Relaxed structures from a DFT study of S at the Σ9 (221)[1-10] symmetric tilt grain boundary in fcc Rh

They can include metastable forms and reference structures, such as a clean host or a free molecule. Learned potentials proposed many of the starting structures, and made any amorphous part.

A slab (Rh152S, net moment 3.8 μB), relaxed in r2SCAN with the first 24 atoms held:
153
Lattice="5.3749 8.0623 0 -5.3749 8.0623 0 0 0 36.47" pbc="T T F"
Rh -0.674 2.498 16.539
Rh -3.361 10.56 16.539
Rh -0.673 10.56 16.539
Rh 2.014 10.56 16.539
Rh -4.705 8.234 17.149
Rh -2.017 8.234 17.149
Rh 0.67 8.234 17.149
Rh 3.358 8.234 17.149
Rh -3.361 6.07 17.683
Rh -0.674 6.07 17.683
Rh 2.014 6.069 17.683
Rh -0.673 14.132 17.683
Rh 0.67 2.067 18.78
Rh -2.017 10.13 18.78
Rh 0.67 10.13 18.78
Rh 3.358 10.13 18.78
Rh -0.674 4.225 19.342
Rh 2.014 4.225 19.342
Rh -0.673 12.287 19.342
Rh 2.014 12.287 19.342
Rh -2.017 6.571 19.915
Rh 0.67 6.571 19.915
Rh 3.358 6.571 19.915
Rh 0.67 14.633 19.915
S 2.01 4.125 5.272
Rh -3.364 5.972 6.517
Rh -0.717 6.002 6.503
Rh 2.011 6.038 6.458
Rh -0.637 14.066 6.503
Rh 0.622 3.738 7.001
Rh -1.978 11.801 7
Rh -2.028 3.786 7.077
Rh 0.673 11.85 7.077
Rh -0.688 1.57 7.684
Rh -3.365 9.604 7.694
Rh -0.667 9.633 7.683
Rh 2.01 9.635 7.685
Rh 0.668 7.398 8.234
Rh 3.355 7.398 8.235
Rh -4.716 7.4 8.257
Rh -2.008 7.401 8.257
Rh -3.36 5.141 8.939
Rh -0.661 5.141 8.923
Rh 2.013 5.151 8.948
Rh -0.686 13.204 8.922
Rh 0.68 2.888 9.552
Rh 0.668 10.943 9.572
Rh 3.362 10.944 9.571
Rh -2.024 10.951 9.552
Rh -3.36 8.705 10.163
Rh -0.68 8.71 10.176
Rh 2.015 8.702 10.165
Rh 4.709 8.709 10.176
Rh -2.02 6.474 10.83
Rh 0.666 6.476 10.817
Rh 3.361 6.475 10.817
Rh 0.673 14.536 10.83
Rh -0.674 4.23 11.427
Rh 2.013 4.228 11.43
Rh -0.675 12.292 11.426
Rh 2.012 12.293 11.431
Rh 0.669 2.005 12.09
Rh -2.018 10.068 12.092
Rh 0.669 10.07 12.083
Rh 3.357 10.069 12.083
Rh -3.361 7.847 12.701
Rh -0.671 7.851 12.704
Rh 2.014 7.852 12.7
Rh 4.698 7.851 12.704
Rh -2.016 5.592 13.333
Rh 0.671 5.594 13.328
Rh 3.356 5.594 13.327
Rh 0.669 13.654 13.333
Rh -0.675 3.348 13.99
Rh 2.012 3.348 13.985
Rh -0.676 11.411 13.99
Rh 2.013 11.41 13.992
Rh 0.669 1.12 14.619
Rh -2.018 9.182 14.619
Rh 0.67 9.184 14.62
Rh 3.356 9.183 14.62
Rh -3.362 6.945 15.225
Rh -0.674 6.946 15.225
Rh 2.013 6.947 15.223
Rh -0.676 15.008 15.225
Rh -2.018 4.689 15.864
Rh 0.669 4.691 15.86
Rh -2.018 12.753 15.86
Rh 0.669 12.752 15.864
Rh -3.362 8.754 20.607
Rh -0.675 8.754 20.608
Rh 2.012 8.754 20.607
Rh 4.7 8.754 20.608
Rh 0.669 2.944 21.251
Rh -2.019 11.006 21.251
Rh 0.668 11.006 21.251
Rh 3.356 11.006 21.251
Rh -3.362 5.188 21.848
Rh -0.675 5.188 21.848
Rh 2.013 5.188 21.848
Rh -0.674 13.25 21.848
Rh -4.706 7.41 22.479
Rh -2.019 7.41 22.479
Rh 0.669 7.41 22.479
Rh 3.356 7.41 22.479
Rh -0.674 1.592 23.141
Rh -3.361 9.654 23.141
Rh -0.674 9.655 23.141
Rh 2.014 9.655 23.141
Rh -2.017 3.854 23.765
Rh 0.67 3.854 23.765
Rh -2.017 11.916 23.765
Rh 0.67 11.916 23.765
Rh -3.362 6.069 24.387
Rh -0.675 6.069 24.387
Rh 2.013 6.069 24.387
Rh -0.674 14.132 24.387
Rh -4.706 8.292 25.04
Rh -2.019 8.292 25.04
Rh 0.669 8.292 25.04
Rh 3.356 8.292 25.04
Rh -0.673 2.474 25.647
Rh -3.361 10.536 25.646
Rh -0.673 10.536 25.647
Rh 2.014 10.536 25.647
Rh -2.016 4.699 26.303
Rh 0.671 4.699 26.303
Rh -2.016 12.762 26.303
Rh 0.671 12.762 26.303
Rh -3.36 6.943 26.902
Rh -0.672 6.943 26.902
Rh 2.015 6.943 26.902
Rh -0.672 15.005 26.902
Rh 0.671 1.149 27.536
Rh -2.017 9.212 27.536
Rh 0.671 9.212 27.536
Rh 3.358 9.212 27.536
Rh -0.675 3.411 28.232
Rh 2.013 3.411 28.232
Rh -0.675 11.473 28.232
Rh 2.013 11.473 28.232
Rh -2.021 5.646 28.788
Rh 0.667 5.646 28.788
Rh 3.354 5.646 28.788
Rh 0.667 13.708 28.788
Rh -3.365 7.852 29.394
Rh -0.677 7.852 29.394
Rh 2.01 7.852 29.394
Rh 4.698 7.852 29.394
Rh 0.667 1.971 29.969
Rh -2.021 10.034 29.969
Rh 0.667 10.034 29.969
Rh 3.354 10.034 29.969
